Relaxed structures from a DFT study of cyclo[C(C)CCHCHCH] adsorbed on Ru(0001)

They can include metastable forms and reference structures, such as a clean host or a free molecule. Learned potentials proposed many of the starting structures, and made any amorphous part.

A slab (C6H3Ru64), relaxed in rev-vdW-DF2 with the first 32 atoms held:
73
Lattice="10.8425 0 0 -5.4212 9.3898 0 0 0 22.5" pbc="T T F"
Ru 0 1.565 6
Ru 2.711 1.565 6
Ru 5.421 1.565 6
Ru 8.132 1.565 6
Ru -1.355 3.912 6
Ru 1.355 3.912 6
Ru 4.066 3.912 6
Ru 6.777 3.912 6
Ru -2.711 6.26 6
Ru 0 6.26 6
Ru 2.711 6.26 6
Ru 5.421 6.26 6
Ru -4.066 8.607 6
Ru -1.355 8.607 6
Ru 1.355 8.607 6
Ru 4.066 8.607 6
Ru 1.355 0.783 8.138
Ru 4.066 0.783 8.138
Ru 6.777 0.783 8.138
Ru 9.487 0.783 8.138
Ru 0 3.13 8.138
Ru 2.711 3.13 8.138
Ru 5.421 3.13 8.138
Ru 8.132 3.13 8.138
Ru -1.355 5.477 8.138
Ru 1.355 5.477 8.138
Ru 4.066 5.477 8.138
Ru 6.777 5.477 8.138
Ru -2.711 7.825 8.138
Ru 0 7.825 8.138
Ru 2.711 7.825 8.138
Ru 5.421 7.825 8.138
Ru 5.425 6.219 10.226
Ru -4.018 8.619 10.237
Ru 4.029 8.61 10.229
Ru 0.018 1.57 10.267
Ru 2.704 1.557 10.286
Ru 5.421 1.553 10.282
Ru 8.128 1.559 10.267
Ru -1.347 3.906 10.27
Ru 1.368 3.91 10.279
Ru 4.08 3.908 10.277
Ru 6.781 3.921 10.282
Ru -2.713 6.25 10.287
Ru 0.012 6.257 10.273
Ru 2.716 6.257 10.295
Ru -1.337 8.604 10.276
Ru 1.355 8.599 10.261
Ru 5.433 7.849 12.201
Ru 4.077 0.777 12.336
Ru 6.751 0.789 12.331
Ru 9.503 0.788 12.318
Ru 2.723 3.14 12.344
Ru 5.436 3.077 12.336
Ru 0.011 3.165 12.328
Ru 8.12 3.153 12.331
Ru -1.369 5.466 12.341
Ru -2.639 7.835 12.334
Ru 0.021 7.82 12.337
Ru 1.34 0.748 12.435
Ru 3.999 5.423 12.42
Ru 6.84 5.449 12.435
Ru 1.373 5.475 12.351
Ru 2.7 7.829 12.457
C 5.406 6.276 13.585
C 4.002 8.352 14.011
C 5.24 7.565 14.258
C 9.728 0.343 14.427
C -4.539 8.515 14.595
C 0.329 0.429 14.696
H 9.008 0.985 14.938
H -3.535 8.231 14.92
H 0.806 1.251 15.23

A slab (C6H3Ru64), relaxed in rev-vdW-DF2 with the first 32 atoms held:
73
Lattice="10.8425 0 0 -5.4212 9.3898 0 0 0 22.5" pbc="T T F"
Ru 0 1.565 6
Ru 2.711 1.565 6
Ru 5.421 1.565 6
Ru 8.132 1.565 6
Ru -1.355 3.912 6
Ru 1.355 3.912 6
Ru 4.066 3.912 6
Ru 6.777 3.912 6
Ru -2.711 6.26 6
Ru 0 6.26 6
Ru 2.711 6.26 6
Ru 5.421 6.26 6
Ru -4.066 8.607 6
Ru -1.355 8.607 6
Ru 1.355 8.607 6
Ru 4.066 8.607 6
Ru 1.355 0.783 8.138
Ru 4.066 0.783 8.138
Ru 6.777 0.783 8.138
Ru 9.487 0.783 8.138
Ru 0 3.13 8.138
Ru 2.711 3.13 8.138
Ru 5.421 3.13 8.138
Ru 8.132 3.13 8.138
Ru -1.355 5.477 8.138
Ru 1.355 5.477 8.138
Ru 4.066 5.477 8.138
Ru 6.777 5.477 8.138
Ru -2.711 7.825 8.138
Ru 0 7.825 8.138
Ru 2.711 7.825 8.138
Ru 5.421 7.825 8.138
Ru -2.72 6.218 10.231
Ru -4.096 8.62 10.225
Ru -1.314 8.636 10.242
Ru 0.021 1.556 10.281
Ru 2.705 1.56 10.285
Ru 5.437 1.573 10.276
Ru 8.128 1.558 10.281
Ru -1.353 3.899 10.268
Ru 1.358 3.913 10.269
Ru 4.076 3.911 10.274
Ru 6.774 3.905 10.26
Ru 0.018 6.263 10.264
Ru 2.72 6.262 10.279
Ru 5.43 6.254 10.295
Ru 1.349 8.596 10.286
Ru 4.078 8.61 10.277
Ru -2.682 7.821 12.202
Ru 4.111 0.835 12.331
Ru 6.783 0.783 12.34
Ru 9.453 0.815 12.336
Ru 0.016 3.105 12.333
Ru 2.695 3.123 12.341
Ru 5.433 3.148 12.34
Ru 8.129 3.1 12.327
Ru -1.343 5.479 12.317
Ru 1.391 5.463 12.329
Ru 4.077 5.487 12.348
Ru 2.727 7.829 12.342
Ru 1.365 0.851 12.441
Ru -0.036 7.825 12.437
Ru 5.339 7.787 12.422
Ru 6.773 5.459 12.456
C -4.059 8.58 13.583
C -2.965 6.325 14.008
C -3.029 7.791 14.259
C -1.618 5.897 14.426
C -1.676 8.234 14.604
C -0.823 7.104 14.703
H -1.425 4.951 14.935
H -1.421 9.245 14.933
H 0.127 7.104 15.237

A slab (C6H3Ru64), relaxed in rev-vdW-DF2 with the first 32 atoms held:
73
Lattice="10.8425 0 0 -5.4212 9.3898 0 0 0 22.5" pbc="T T F"
Ru 0 1.565 6
Ru 2.711 1.565 6
Ru 5.421 1.565 6
Ru 8.132 1.565 6
Ru -1.355 3.912 6
Ru 1.355 3.912 6
Ru 4.066 3.912 6
Ru 6.777 3.912 6
Ru -2.711 6.26 6
Ru 0 6.26 6
Ru 2.711 6.26 6
Ru 5.421 6.26 6
Ru -4.066 8.607 6
Ru -1.355 8.607 6
Ru 1.355 8.607 6
Ru 4.066 8.607 6
Ru 1.355 0.783 8.138
Ru 4.066 0.783 8.138
Ru 6.777 0.783 8.138
Ru 9.487 0.783 8.138
Ru 0 3.13 8.138
Ru 2.711 3.13 8.138
Ru 5.421 3.13 8.138
Ru 8.132 3.13 8.138
Ru -1.355 5.477 8.138
Ru 1.355 5.477 8.138
Ru 4.066 5.477 8.138
Ru 6.777 5.477 8.138
Ru -2.711 7.825 8.138
Ru 0 7.825 8.138
Ru 2.711 7.825 8.138
Ru 5.421 7.825 8.138
Ru 4.071 3.863 10.246
Ru -2.702 6.264 10.245
Ru 2.681 6.284 10.216
Ru 5.466 6.285 10.238
Ru 0.006 1.563 10.279
Ru 2.721 1.56 10.252
Ru 5.412 1.552 10.252
Ru 8.13 1.561 10.272
Ru -1.351 3.92 10.273
Ru 1.372 3.892 10.283
Ru 6.775 3.912 10.292
Ru -0.002 6.269 10.262
Ru -4.062 8.606 10.285
Ru -1.351 8.608 10.289
Ru 1.376 8.601 10.294
Ru 4.066 8.6 10.285
Ru 4.069 5.482 12.195
Ru 1.366 0.81 12.335
Ru 4.065 0.811 12.335
Ru 6.77 0.808 12.338
Ru 9.482 0.798 12.338
Ru -0.032 3.101 12.334
Ru 8.165 3.117 12.342
Ru -1.392 5.487 12.323
Ru 1.337 5.481 12.317
Ru -2.717 7.81 12.334
Ru -0.031 7.859 12.333
Ru 5.459 7.892 12.341
Ru 5.476 3.123 12.447
Ru 2.712 7.798 12.438
Ru 2.679 3.155 12.476
Ru 6.781 5.471 12.458
C 5.365 4.713 13.692
C 2.847 4.545 14.034
C 4.144 5.239 14.275
C 1.802 5.495 14.438
C 3.843 6.637 14.608
C 2.438 6.794 14.709
H 0.873 5.194 14.927
H 4.583 7.365 14.949
H 1.951 7.621 15.227
